Relaxed surfaces of PbSiF6 (R-3m)

Miller indices refer to the conventional cell with roughly a = 7.0 Å, c = 6.8 Å. A slab's termination, or an adsorbate's site, needn't be the most stable one. Unless it was free, the lattice is the bulk crystal's, which may come from another functional.

A (11-20) slab (18 F, 3 Pb and 3 Si atoms), relaxed in r2SCAN+rVV10:
24
Lattice="4.6155 0 0 -1.3776 5.8608 0 0 0 23.781" pbc="T T F"
F 0.584 2.272 7.216
F 2.654 3.589 7.216
Si 1.619 2.93 8.33
F 2.445 1.429 8.374
F 0.793 4.432 8.374
Pb 0 0 8.505
F 0.581 2.33 9.576
F 2.657 3.531 9.576
F 3.398 0.533 10.711
F -0.161 5.328 10.711
Si 2.308 0 11.891
F 1.62 1.538 11.891
Pb -0.689 2.93 11.891
F 1.618 4.323 11.891
F 3.398 0.533 13.07
F -0.161 5.328 13.07
F 0.581 2.33 14.205
F 2.657 3.531 14.205
Pb 0 0 15.276
F 2.445 1.429 15.407
F 0.793 4.432 15.407
Si 1.619 2.93 15.451
F 0.584 2.272 16.565
F 2.654 3.589 16.565

A (10-10) slab (36 F, 6 Pb and 6 Si atoms), relaxed in r2SCAN+rVV10:
48
Lattice="6.6957 0 0 0 6.9974 0 0 0 27.2491" pbc="T T F"
F 4.396 3.499 7.244
F 2.325 2.335 7.937
F 2.325 4.662 7.937
Si 3.372 3.499 8.533
Pb 0.15 3.499 8.74
F 2.234 0 9.308
F 4.345 2.299 9.285
F 4.345 4.699 9.285
F 0.169 1.184 9.759
F 0.169 5.814 9.759
F 2.357 3.499 9.999
Si 1.117 0 10.533
Pb 4.371 0 10.622
F 6.552 3.499 11.214
F 2.048 1.187 11.332
F 2.048 5.811 11.332
F 0.011 0 11.812
F 4.559 2.323 11.961
F 4.559 4.675 11.961
Pb 2.24 3.499 12.562
Si 5.579 3.499 12.624
F 4.305 0 13.233
F 6.596 2.314 13.255
F 6.596 4.683 13.255
F 2.332 1.185 13.995
F 4.623 3.499 14.016
F 2.332 5.813 13.995
Si 3.349 0 14.626
Pb 6.687 0 14.687
F 4.369 1.176 15.288
F 4.369 5.821 15.288
F 2.221 3.499 15.438
F 0.184 2.312 15.917
F 0.184 4.685 15.917
F 2.375 0 16.036
Pb 4.556 3.499 16.627
Si 1.115 3.499 16.716
F 6.57 0 17.25
F 2.063 2.315 17.49
F 2.063 4.682 17.49
F 6.694 3.499 17.941
F 4.582 1.2 17.965
F 4.582 5.797 17.965
Pb 2.082 0 18.509
Si 5.556 0 18.717
F 6.603 1.164 19.312
F 6.603 5.834 19.312
F 4.531 0 20.006
